Relaxed point defects in Ca3Y3ScSn3Al6O24 (R-3c)

Each is one defect in a periodic cell, named by the atoms that it adds and removes. Nearby atoms may have rearranged, and its site needn't be the most stable one. Unless it was free, the lattice is the bulk crystal's, which may come from another functional.

One O vacancy (Al12Ca6O47Sc2Sn6Y6), relaxed in r2SCAN+rVV10:
79
Lattice="0 10.078 -3.5848 -8.7278 5.039 3.5848 8.7278 5.039 3.5848" pbc="T T T"
O 0.889 8.661 -2.351
O -1.677 10.032 -2.367
O 0.799 11.584 -2.399
Sn -4.378 12.596 -1.782
Sn 4.363 12.591 -1.791
Sn 0.103 4.827 -1.606
Ca -0.998 8.249 -0.952
Ca 2.065 10.084 -0.911
Ca -1.041 11.847 -0.927
O 3.528 11.853 -0.081
O -3.306 12.264 -0.057
O -0.289 6.161 0.008
Sn 4.366 7.565 0.005
Sn -0.008 15.118 0.008
O 2.724 6.383 0.491
O 0.822 8.612 0.511
O -4.563 9.567 0.474
O -1.681 10.095 0.497
O 0.862 11.511 0.51
O 1.842 14.292 0.458
O -2.621 2.758 0.803
O 7.717 11.34 0.834
Al 2.185 12.565 0.849
O -5.011 15.995 0.776
Al 1.011 3.184 0.899
Y -2.191 5.046 0.9
Al 1.042 6.946 0.886
Al -3.239 10.731 0.852
Y 5.508 10.705 0.926
Al -6.531 12.615 0.932
Y -3.284 14.465 0.904
Al 5.467 14.455 0.921
O -2.673 7.288 1.046
O 3.734 9.209 1.013
O -1.103 13.73 1.012
O 2.692 3.705 1.2
O -6.822 10.885 1.328
O 4.15 15.626 1.312
O 5.18 6.786 1.729
Sc -0.018 10.058 1.75
O 0.244 16.186 1.741
O -5.505 7.277 1.75
O -0.26 3.96 1.856
O 5.434 12.926 1.852
O -5.183 13.347 1.858
O -4.174 4.537 2.279
O 6.809 9.243 2.3
O -2.718 16.452 2.318
O 1.099 6.434 2.592
O -3.706 10.951 2.564
O 2.612 12.847 2.555
Al -5.497 5.714 2.659
Y 3.275 5.705 2.7
Al 6.512 7.514 2.675
Al -2.2 7.582 2.729
Al 3.249 9.42 2.707
Y -5.397 9.486 2.673
Al -1.05 13.21 2.716
Y 2.121 15.107 2.714
Al -1.025 16.97 2.733
O 4.976 4.165 2.801
O 2.601 17.372 2.804
O -0.876 8.638 3.035
O 1.661 10.011 3.01
O -0.827 11.522 3.008
O -1.854 5.858 3.119
O 4.545 10.601 3.122
O -2.723 13.767 3.1
O 3.308 7.896 3.643
Sn 4.348 12.606 3.582
O 0.269 13.972 3.643
O -3.54 8.314 3.659
Ca 1.034 11.782 4.366
Ca 1.016 8.271 4.473
Ca -2.05 10.07 4.478
O -0.806 8.571 5.936
O 1.673 10.111 5.878
O -0.859 11.541 5.894
Sc 0.001 10.072 7.14
